Relaxed crystal structures

MnAl5 (R-3c), no spin, relaxed in r2SCAN:
{"group": "R-3c", "cell": {"a": 4.759, "c": 25.822}, "sites": [["Mn", "6b", 0, 0, 0], ["Al", "12c", 0, 0, 0.1682], ["Al", "18e", 0.3492, 0, 0.25]]}
